Relaxed structures from a DFT study of these cases:
- the reaction Ni* + 2 Cl* + TMEDA(g) → Ni vacancy + NiCl2(TMEDA)(g) (TMEDA = tetramethylethylenediamine) at a top Ni atom (originally bonded to 5 Cl) on NiCl2(10-14)
- the etch reaction NiCl2(s) + TMEDA(g) → NiCl2(TMEDA)(g) (TMEDA = tetramethylethylenediamine) of bulk NiCl2 (R-3m)
- a top Ni atom (originally bonded to 5 Cl) carrying 1 TMEDA (TMEDA = tetramethylethylenediamine) on NiCl2(10-14)
- the reaction Ni* + 2 Cl* → Ni vacancy + NiCl2(g) at a top Ni atom (originally bonded to 5 Cl) on NiCl2(10-14)
- the reaction Ni* + TMEDA(g) → Ni(TMEDA)* (TMEDA = tetramethylethylenediamine) at a top Ni atom (originally bonded to 5 Cl) on NiCl2(10-14)
- the reaction Ni(TMEDA)* + 2 Cl* → Ni vacancy + NiCl2(TMEDA)(g) (TMEDA = tetramethylethylenediamine) at a top Ni atom (originally bonded to 5 Cl) on NiCl2(10-14)

They can include metastable forms and reference structures, such as a clean host or a free molecule. Learned potentials proposed many of the starting structures, and made any amorphous part.

A slab (C6Cl48H16N2Ni24, net moment 48 μB), relaxed in r2SCAN+rVV10 with the first 18 atoms held:
96
Lattice="12.4831 0 0 -4.6805 11.5724 0 0 0 27.5" pbc="T T F"
Cl 9.55 1.821 6
Cl 6.689 3.749 6
Cl 3.828 5.678 6
Cl 0.968 7.607 6
Cl -1.893 9.536 6
Cl 7.73 11.464 6
Cl 4.924 1.132 6.312
Cl 2.064 3.06 6.312
Cl -0.797 4.989 6.312
Cl 8.825 6.918 6.312
Cl 5.965 8.847 6.312
Cl 3.104 10.775 6.312
Ni 7.295 1.563 6.384
Ni 4.435 3.492 6.384
Ni 1.574 5.42 6.384
Ni -1.287 7.349 6.384
Ni 8.336 9.278 6.384
Ni 5.475 11.207 6.384
Cl 2.52 0.64 8.745
Ni 4.868 1.045 8.715
Cl 7.225 1.457 8.702
Ni 1.997 2.969 8.716
Cl 4.361 3.385 8.7
Ni -0.86 4.898 8.723
Cl 1.5 5.313 8.7
Ni 8.767 6.823 8.72
Cl -1.359 7.242 8.701
Ni 5.908 8.763 8.719
Cl 8.263 9.168 8.701
Ni 3.049 10.692 8.72
Cl 5.404 11.103 8.703
Cl -0.353 2.571 8.759
Cl 9.277 4.495 8.766
Cl 6.411 6.431 8.757
Cl 3.557 8.36 8.759
Cl 0.699 10.285 8.758
Ni 2.475 0.583 11.132
Cl 4.829 0.978 11.105
Cl 1.966 2.906 11.097
Cl -0.895 4.848 11.11
Ni 6.373 6.37 11.14
Cl 8.72 6.763 11.108
Ni 3.515 8.302 11.146
Cl 5.861 8.696 11.112
Ni 0.658 10.228 11.143
Cl 3.005 10.623 11.112
Cl 0.133 0.166 11.174
Ni -0.414 2.508 11.152
Cl 6.862 4.034 11.165
Ni 9.239 4.419 11.166
Cl 4.004 5.96 11.185
Cl 1.156 7.884 11.185
Cl -1.7 9.808 11.18
Cl 9.737 2.12 11.288
Ni 0.075 0.115 13.514
Cl 2.458 0.515 13.539
Cl -0.383 2.48 13.526
Ni 6.802 3.937 13.468
Ni 3.947 5.866 13.498
Ni 1.091 7.796 13.501
Ni -1.762 9.724 13.492
Cl 9.159 4.415 13.561
Cl 6.309 6.297 13.561
Cl 3.456 8.224 13.571
Cl 0.61 10.148 13.567
Cl 5.62 11.345 13.725
Cl 7.372 1.749 13.838
Ni 9.719 2.036 13.868
Cl 4.547 3.683 13.92
Cl 1.693 5.611 13.928
Cl -1.156 7.536 13.917
Cl 8.483 9.487 13.94
H -0.165 0.767 15.534
H 1.932 2.234 15.692
N 9.802 2.086 16.05
H -0.879 3.125 16.114
H 8.012 3.196 16.093
H 9.494 4.173 16.208
H 4.966 11.554 16.238
H 8.119 0.858 16.286
H -2.719 11.324 16.449
C 9.013 3.248 16.517
C 9.158 0.877 16.608
C -0.38 1.073 16.59
C 11.163 2.271 16.627
C 1.634 2.433 16.732
H 1.087 3.374 16.757
H 11.634 0.204 17.054
N 0.842 1.349 17.304
H 2.539 2.558 17.327
C 1.639 0.14 17.43
H 8.939 3.228 17.61
H 9.201 0.906 17.703
H 11.05 2.539 17.686
H -3.621 10.935 17.929
H 2.529 0.351 18.024

A slab (C6Cl48H16N2Ni24, net moment 48 μB), relaxed in r2SCAN+rVV10 with the first 18 atoms held:
96
Lattice="12.4831 0 0 -4.6805 11.5724 0 0 0 27.5" pbc="T T F"
Cl 9.55 1.821 6
Cl 6.689 3.749 6
Cl 3.828 5.678 6
Cl 0.968 7.607 6
Cl -1.893 9.536 6
Cl 7.73 11.464 6
Cl 4.924 1.132 6.312
Cl 2.064 3.06 6.312
Cl -0.797 4.989 6.312
Cl 8.825 6.918 6.312
Cl 5.965 8.847 6.312
Cl 3.104 10.775 6.312
Ni 7.295 1.563 6.384
Ni 4.435 3.492 6.384
Ni 1.574 5.42 6.384
Ni -1.287 7.349 6.384
Ni 8.336 9.278 6.384
Ni 5.475 11.207 6.384
Ni 4.86 1.044 8.712
Cl 7.223 1.457 8.702
Ni 1.991 2.97 8.731
Cl 4.355 3.383 8.7
Ni -0.859 4.887 8.729
Cl 1.498 5.31 8.703
Cl 6.412 6.434 8.738
Ni 8.766 6.822 8.714
Cl -1.363 7.234 8.702
Ni 5.909 8.767 8.713
Cl 8.265 9.171 8.702
Cl 0.705 10.286 8.742
Ni 3.053 10.694 8.718
Cl 5.407 11.106 8.705
Cl 2.505 0.646 8.761
Cl -0.352 2.563 8.795
Cl 9.278 4.486 8.757
Cl 3.557 8.362 8.751
Ni 2.463 0.585 11.148
Cl 4.83 0.973 11.094
Cl 1.968 2.917 11.126
Cl 6.85 4.039 11.127
Ni 9.234 4.412 11.148
Cl -0.905 4.847 11.121
Ni 6.367 6.372 11.12
Cl 8.711 6.759 11.098
Ni 3.516 8.3 11.133
Cl 5.86 8.691 11.104
Cl -1.684 9.808 11.129
Ni 0.664 10.225 11.123
Cl 3.008 10.621 11.112
Ni -0.403 2.505 11.211
Cl 4.003 5.956 11.169
Cl 1.159 7.877 11.168
Cl 0.139 0.206 11.321
Cl 9.744 2.107 11.311
Ni 6.771 3.934 13.424
Ni -1.756 9.684 13.424
Cl 2.546 0.482 13.546
Cl 9.115 4.413 13.531
Ni 3.938 5.864 13.482
Ni 1.09 7.773 13.476
Cl -0.429 2.533 13.611
Cl 6.294 6.292 13.554
Cl 3.458 8.213 13.564
Cl 0.614 10.117 13.556
Cl 7.318 1.738 13.741
Cl 8.48 9.432 13.733
Ni 0.156 0.181 13.844
Ni 9.662 2.025 13.838
Cl 5.643 11.354 13.829
Cl 4.526 3.679 13.901
Cl 1.693 5.594 13.924
Cl -1.162 7.506 13.891
H 1.078 2.472 15.796
N 0.426 0.452 16.002
H 2.354 1.294 16.043
N 9.608 2.079 16.021
H 8.061 3.507 16.005
H 8.97 0.056 16.11
H -0.897 2.724 16.137
H -2.709 10.592 16.055
H 9.693 4.187 16.167
H 7.7 1.252 16.305
C 1.344 1.566 16.334
H 6.269 11.418 16.341
H 8.166 9.95 16.4
C 9.039 3.369 16.462
C 8.729 1.015 16.559
C 10.957 2.001 16.65
C -3.652 10.795 16.557
C 11.613 0.619 16.717
H 1.323 1.753 17.415
H 8.834 0.963 17.65
H 8.924 3.37 17.553
H -3.464 10.928 17.63
H 10.839 2.359 17.681
H 11.81 0.4 17.774

A molecule (C6Cl2H16N2Ni, net moment 2 μB), relaxed in r2SCAN+rVV10:
27
C6Cl2H16N2Ni
Ni -1.309 0.821 0.232
Cl -3.03 -0.214 -0.642
Cl -0.876 2.663 1.334
N 0.146 0.73 -1.239
C 1.068 1.88 -1.185
C -0.435 0.653 -2.592
C 0.855 -0.527 -0.916
C 1.037 -0.658 0.582
N -0.276 -0.649 1.262
C -0.928 -1.968 1.159
C -0.107 -0.315 2.688
H 1.512 1.966 -0.197
H 0.507 2.792 -1.368
H 1.853 1.765 -1.943
H -1.142 -0.17 -2.635
H 0.357 0.521 -3.339
H -0.971 1.578 -2.798
H 0.249 -1.35 -1.298
H 1.827 -0.563 -1.425
H 1.589 -1.576 0.822
H 1.611 0.185 0.969
H -1.913 -1.912 1.616
H -0.321 -2.725 1.671
H -1.07 -2.243 0.118
H -1.087 -0.289 3.162
H 0.342 0.671 2.777
H 0.514 -1.069 3.185

A molecule (C6Cl2H16N2Ni), relaxed in r2SCAN+rVV10:
27
C6Cl2H16N2Ni
Ni 0.273 -0.699 1.256
Cl 1.401 -0.236 3.02
Cl -0.296 -2.596 2.076
N 0.63 1.103 0.514
C 2.064 1.196 0.159
C 0.303 2.212 1.438
C -0.215 1.245 -0.695
C -0.242 -0.07 -1.419
N -0.618 -1.135 -0.458
C -2.083 -1.148 -0.244
C -0.216 -2.438 -1.034
H 2.33 0.407 -0.542
H 2.644 1.063 1.068
H 2.275 2.174 -0.291
H -0.728 2.106 1.772
H 0.429 3.169 0.919
H 0.957 2.155 2.302
H -1.217 1.523 -0.365
H 0.159 2.052 -1.334
H -0.939 -0.052 -2.266
H 0.746 -0.314 -1.811
H -2.308 -1.925 0.481
H -2.597 -1.345 -1.192
H -2.412 -0.192 0.158
H -0.537 -3.23 -0.366
H 0.869 -2.47 -1.12
H -0.672 -2.555 -2.024
